Relaxed surfaces of Cu2SiSe3 (Imm2)

Miller indices refer to the conventional cell with roughly a = 3.9 Å, b = 11.6 Å, c = 5.5 Å. A slab's termination, or an adsorbate's site, needn't be the most stable one. Unless it was free, the lattice is the bulk crystal's, which may come from another functional.

A (100) slab (10 Cu, 15 Se and 5 Si atoms), relaxed in RPBE:
30
Lattice="5.6486 0 0 0 11.786 0 0 0 22.1373" pbc="T T F"
Se 1.382 1.897 6.713
Se 1.382 9.889 6.713
Se 1.542 5.893 7.19
Cu 0.394 3.845 7.733
Cu 0.394 7.942 7.733
Si 0.903 0 7.874
Cu 2.412 1.909 8.876
Cu 2.412 9.877 8.876
Si 2.853 5.893 9.048
Se 4.501 0 9.102
Se 4.063 3.886 9.079
Se 4.063 7.9 9.079
Si 0.135 0 11.069
Se 1.408 1.928 11.069
Cu 5.509 3.923 11.069
Se 1.45 5.893 11.069
Cu 5.509 7.863 11.069
Se 1.408 9.858 11.069
Se 4.501 0 13.035
Se 4.063 3.886 13.058
Si 2.853 5.893 13.089
Se 4.063 7.9 13.058
Cu 2.412 1.909 13.261
Cu 2.412 9.877 13.261
Si 0.903 0 14.264
Cu 0.394 3.845 14.405
Cu 0.394 7.942 14.405
Se 1.542 5.893 14.947
Se 1.382 1.897 15.424
Se 1.382 9.889 15.424

A (100) slab with H added as an adsorbate (20 Cu, 1 H, 30 Se and 10 Si atoms), relaxed in RPBE with the first 36 atoms held:
61
Lattice="11.2973 0 0 0 11.786 0 0 0 22.1373" pbc="T T F"
Se 1.382 1.897 5.463
Se 7.031 1.897 5.463
Se 1.382 9.889 5.463
Se 7.031 9.889 5.463
Se 1.542 5.893 5.94
Se 7.191 5.893 5.94
Cu 0.394 3.845 6.483
Cu 6.043 3.845 6.483
Cu 0.394 7.942 6.483
Cu 6.043 7.942 6.483
Si 0.903 0 6.624
Si 6.551 0 6.624
Cu 2.412 1.909 7.626
Cu 8.061 1.909 7.626
Cu 2.412 9.877 7.626
Cu 8.061 9.877 7.626
Se 4.063 3.886 7.829
Se 9.711 3.886 7.829
Si 2.853 5.893 7.798
Si 8.501 5.893 7.798
Se 4.063 7.9 7.829
Se 9.711 7.9 7.829
Se 4.501 0 7.852
Se 10.15 0 7.852
Si 0.135 0 9.819
Si 5.784 0 9.819
Se 1.408 1.928 9.819
Se 7.056 1.928 9.819
Cu 5.509 3.923 9.819
Cu 11.158 3.923 9.819
Se 1.45 5.893 9.819
Se 7.098 5.893 9.819
Cu 5.509 7.863 9.819
Cu 11.158 7.863 9.819
Se 1.408 9.858 9.819
Se 7.056 9.858 9.819
Se 4.358 0 11.715
Se 10.129 0 11.767
Se 4.069 3.891 11.801
Se 9.781 3.928 11.81
Si 2.858 5.893 11.834
Si 8.524 5.893 11.823
Se 4.069 7.895 11.801
Se 9.781 7.858 11.81
Cu 2.485 1.847 11.998
Cu 8.107 2.166 11.989
Cu 8.107 9.62 11.989
Cu 2.485 9.939 11.998
Si 0.858 0 12.992
Cu 0.432 3.857 13.197
Cu 6.021 3.851 13.187
Cu 0.432 7.929 13.197
Cu 6.021 7.935 13.187
Si 5.725 0 13.706
Se 1.582 5.893 13.723
Se 7.2 5.893 13.675
Se 1.391 1.883 14.149
Se 7.017 1.859 14.074
Se 1.391 9.903 14.149
Se 7.017 9.927 14.074
H 4.565 0 14.651

A (100) slab (20 Cu, 30 Se and 10 Si atoms), relaxed in RPBE with the first 36 atoms held:
60
Lattice="11.2973 0 0 0 11.786 0 0 0 22.1373" pbc="T T F"
Se 1.382 1.897 5.463
Se 7.031 1.897 5.463
Se 1.382 9.889 5.463
Se 7.031 9.889 5.463
Se 1.542 5.893 5.94
Se 7.191 5.893 5.94
Cu 0.394 3.845 6.483
Cu 6.043 3.845 6.483
Cu 0.394 7.942 6.483
Cu 6.043 7.942 6.483
Si 0.903 0 6.624
Si 6.551 0 6.624
Cu 2.412 1.909 7.626
Cu 8.061 1.909 7.626
Cu 2.412 9.877 7.626
Cu 8.061 9.877 7.626
Se 4.063 3.886 7.829
Se 9.711 3.886 7.829
Si 2.853 5.893 7.798
Si 8.501 5.893 7.798
Se 4.063 7.9 7.829
Se 9.711 7.9 7.829
Se 4.501 0 7.852
Se 10.15 0 7.852
Si 0.135 0 9.819
Si 5.784 0 9.819
Se 1.408 1.928 9.819
Se 7.056 1.928 9.819
Cu 5.509 3.923 9.819
Cu 11.158 3.923 9.819
Se 1.45 5.893 9.819
Se 7.098 5.893 9.819
Cu 5.509 7.863 9.819
Cu 11.158 7.863 9.819
Se 1.408 9.858 9.819
Se 7.056 9.858 9.819
Se 4.493 0 11.78
Se 10.154 0 11.788
Se 4.066 3.886 11.81
Se 9.712 3.882 11.812
Si 2.856 5.893 11.84
Si 8.508 5.893 11.84
Se 4.066 7.9 11.81
Se 9.712 7.904 11.812
Cu 2.416 1.913 12.011
Cu 8.06 1.898 12.013
Cu 2.416 9.873 12.011
Cu 8.06 9.888 12.013
Si 0.907 0 13.021
Si 6.535 0 13.024
Cu 0.396 3.847 13.156
Cu 6.041 3.855 13.16
Cu 0.396 7.939 13.156
Cu 6.041 7.931 13.16
Se 1.547 5.893 13.699
Se 7.201 5.893 13.703
Se 1.389 1.899 14.176
Se 7.024 1.901 14.176
Se 1.389 9.887 14.176
Se 7.024 9.885 14.176
